Relaxed structures from a DFT study of the aqueous cleavage of the Si-O bond of Si(CH3)3-OSi(OH)3 (a cluster model of a silylated oxide or low-k film) by HF; 3 further explicit waters

They can include metastable forms and fragments. Learned potentials proposed many of the starting structures.

The reactants' complex (3 C, 1 F, 19 H, 7 O and 2 Si atoms, singlet), relaxed in B3LYP-D4 in a continuum of water:
32
pbc="F F F"
C -1.567 -0.397 -3.15
Si -0.083 -0.162 -2.05
C 0.842 1.399 -2.471
C 1.033 -1.651 -2.09
O -0.636 -0.029 -0.459
Si -1.299 1.124 0.493
O -2.276 2.017 -0.468
O -2.197 0.412 1.655
O -0.151 2.098 1.123
F 2.663 -1.044 1.539
O 0.47 -2 1.241
O -0.613 -0.843 3.484
O 1.436 0.924 3.012
H -2.135 -1.296 -2.857
H -1.252 -0.52 -4.2
H -2.244 0.471 -3.096
H 1.684 1.557 -1.777
H 1.249 1.34 -3.494
H 0.183 2.281 -2.419
H 1.895 -1.523 -1.416
H 0.494 -2.564 -1.793
H 1.419 -1.802 -3.112
H -2.739 2.779 -0.089
H -1.726 -0.052 2.39
H 0.455 1.731 1.815
H 1.739 -1.476 1.387
H 0.025 -1.799 2.099
H 0.022 -1.417 0.588
H 0.127 -0.198 3.58
H -0.85 -1.139 4.376
H 2.052 0.316 2.549
H 1.981 1.461 3.607

The products' complex (3 C, 1 F, 19 H, 7 O and 2 Si atoms, singlet), relaxed in B3LYP-D4 in a continuum of water:
32
pbc="F F F"
C -0.052 1.292 -2.11
Si 1.315 0.055 -1.917
C 2.89 0.568 -2.75
C 0.799 -1.678 -2.332
O -1.983 -1.125 0.312
Si -2.697 0.019 1.239
O -4.271 0.149 0.81
O -2.602 -0.386 2.826
O -2.101 1.516 0.962
F 1.669 0.028 -0.281
O 0.375 -2.03 1.311
O 0.046 -0.378 3.528
O 0.534 1.642 1.722
H -0.946 0.98 -1.548
H -0.328 1.378 -3.174
H 0.257 2.288 -1.754
H 3.702 -0.149 -2.543
H 2.74 0.607 -3.842
H 3.211 1.567 -2.414
H 1.598 -2.398 -2.089
H -0.111 -1.963 -1.782
H 0.586 -1.755 -3.411
H -4.82 -0.648 0.816
H -1.696 -0.424 3.216
H -1.154 1.662 1.201
H 1.004 -1.499 0.793
H 0.359 -1.588 2.189
H -1.13 -1.511 0.644
H 0.35 0.437 3.063
H 0.437 -0.355 4.415
H 1.053 1.204 1.021
H 0.967 2.496 1.877

An intermediate (3 C, 1 F, 19 H, 7 O and 2 Si atoms, singlet), relaxed in B3LYP-D4 in a continuum of water:
32
pbc="F F F"
C -0.663 1.15 -1.717
Si -1.153 -0.476 -0.873
C -1.076 -1.007 0.944
C -2.108 -1.651 -1.982
O 0.502 -1.238 -1.207
Si 1.957 -0.891 -0.667
O 2.199 0.739 -0.407
O 3.123 -1.465 -1.675
O 2.315 -1.444 0.85
F -2.757 0.528 -0.329
O -1.664 2.194 1.378
O 1.708 0.121 3.077
O 0.883 1.985 1.543
H -0.297 1.897 -0.998
H -1.537 1.588 -2.223
H 0.128 0.991 -2.465
H -2.073 -1.044 1.405
H -0.616 -2.004 1.019
H -0.459 -0.324 1.544
H -1.982 -2.691 -1.636
H -3.184 -1.428 -2.013
H -1.716 -1.604 -3.012
H 2.231 1.303 -1.195
H 2.876 -1.627 -2.598
H 2.15 -2.38 1.037
H -2.126 1.592 0.726
H -1.897 3.096 1.11
H -0.148 2.039 1.435
H 1.023 -0.321 3.603
H 1.125 1.285 2.262
H 1.935 -0.516 2.358
H 1.299 1.605 0.711
